Relaxed structures from a DFT study of gaseous CF3CH2CF3; name: 1,1,1,3,3,3-hexafluoropropane

They can include metastable forms and fragments. An ion may have rearranged or come apart. Learned potentials proposed many of the starting structures.

The neutral form of the molecule with SMILES FC(F)(F)CC(F)(F)F (3 C, 6 F and 2 H atoms, singlet), relaxed in ωB97X-D3(BJ):
11
pbc="F F F"
F -2.294 0.767 0.08
C -1.16 0.214 0.551
F -0.786 0.918 1.628
F -1.458 -1.028 0.958
C -0.111 0.229 -0.546
C 1.236 -0.369 -0.179
F 2.051 -0.299 -1.249
F 1.146 -1.659 0.172
F 1.832 0.287 0.825
H -0.506 -0.326 -1.397
H 0.051 1.265 -0.843

The cation of the molecule with SMILES FC(F)(F)CC(F)(F)F (3 C, 6 F and 2 H atoms, charge +1, doublet), relaxed in ωB97X-D3(BJ):
11
pbc="F F F"
F -2.245 1.003 0.435
C -1.13 0.329 0.725
F -0.501 0.909 1.735
F -1.427 -0.922 1.042
C -0.328 0.414 -0.571
C 1.39 -0.64 -0.308
F 1.933 -0.421 -1.444
F 0.956 -1.821 -0.111
F 1.917 -0.052 0.692
H -0.704 -0.174 -1.409
H 0.14 1.375 -0.785

The anion of the molecule with SMILES FC(F)(F)CC(F)(F)F (3 C, 6 F and 2 H atoms, charge -1, doublet), relaxed in ωB97X-D3(BJ):
11
pbc="F F F"
F -1.919 1.101 0.315
C -1.092 0.038 0.533
F -0.762 0.07 1.851
F -1.942 -1.052 0.426
C 0.067 0.05 -0.366
C 1.082 -0.942 -0.107
F 2.024 -1.042 -1.081
F 0.742 -2.238 0.232
F 1.249 2.417 -0.173
H -0.247 0.097 -1.414
H 0.799 1.502 -0.215

The neutral form of the molecule with SMILES F[C](F)CC(F)(F)F (3 C, 5 F and 2 H atoms, doublet), relaxed in ωB97X-D3(BJ):
10
pbc="F F F"
F 2.467 0.57 0.027
C 1.39 -0.212 0.096
F 1.528 -1.093 1.082
C 0.092 0.537 0.067
C -1.091 -0.329 -0.32
F -1.295 -1.328 0.551
F -2.211 0.415 -0.351
F -0.933 -0.875 -1.536
H -0.117 0.977 1.05
H 0.171 1.339 -0.667

The cation of the molecule with SMILES F[C](F)CC(F)(F)F (3 C, 5 F and 2 H atoms, charge +1, singlet), relaxed in ωB97X-D3(BJ):
10
pbc="F F F"
F -1.401 1.172 -0.862
C -1.352 0.285 0.01
F -2.446 0.026 0.555
C -0.133 -0.431 0.392
C 1.149 0.092 -0.285
F 2.174 -0.618 0.149
F 1.325 1.378 0.021
F 1.043 -0.027 -1.608
H -0.056 -0.388 1.488
H -0.302 -1.491 0.141

The anion of the molecule with SMILES F[C](F)CC(F)(F)F (3 C, 5 F and 2 H atoms, charge -1, singlet), relaxed in ωB97X-D3(BJ):
10
pbc="F F F"
F 2.425 0.71 0.132
C 1.448 -0.355 -0.025
F 1.488 -0.942 1.296
C 0.145 0.463 0.021
C -1.084 -0.326 -0.336
F -1.303 -1.396 0.453
F -2.216 0.448 -0.222
F -1.091 -0.774 -1.609
H -0.03 0.912 1.011
H 0.218 1.261 -0.722

The neutral form of the molecule with SMILES FC(F)(F)[CH]C(F)(F)F (3 C, 6 F and 1 H atoms, doublet), relaxed in ωB97X-D3(BJ):
10
pbc="F F F"
F 0.847 1.703 -0.284
C 1.225 0.457 0.039
F 1.573 0.466 1.339
F 2.327 0.159 -0.668
C 0.152 -0.543 -0.236
C -1.282 -0.252 0.055
F -1.432 0.5 1.155
F -1.959 -1.397 0.236
F -1.869 0.403 -0.964
H 0.418 -1.496 -0.671

The cation of the molecule with SMILES FC(F)(F)[CH]C(F)(F)F (3 C, 6 F and 1 H atoms, charge +1, singlet), relaxed in ωB97X-D3(BJ):
10
pbc="F F F"
F 0.852 1.583 0.442
C 1.124 0.347 0.035
F 1.513 -0.389 1.07
F 2.038 0.36 -0.902
C -0.189 -0.293 -0.562
C -1.271 -0.23 0.477
F -2.28 0.474 0.325
F -1.203 -0.877 1.538
F -0.597 0.379 -1.646
H 0.013 -1.354 -0.777

The anion of the molecule with SMILES FC(F)(F)[CH]C(F)(F)F (3 C, 6 F and 1 H atoms, charge -1, singlet), relaxed in ωB97X-D3(BJ):
10
pbc="F F F"
F 1.041 1.349 -1.105
C 1.184 0.228 -0.334
F 1.71 0.766 0.862
F 2.265 -0.45 -0.841
C 0.019 -0.615 -0.245
C -1.228 -0.071 0.225
F -1.298 0.379 1.562
F -2.237 -1.002 0.186
F -1.689 1.019 -0.462
H 0.233 -1.602 0.151
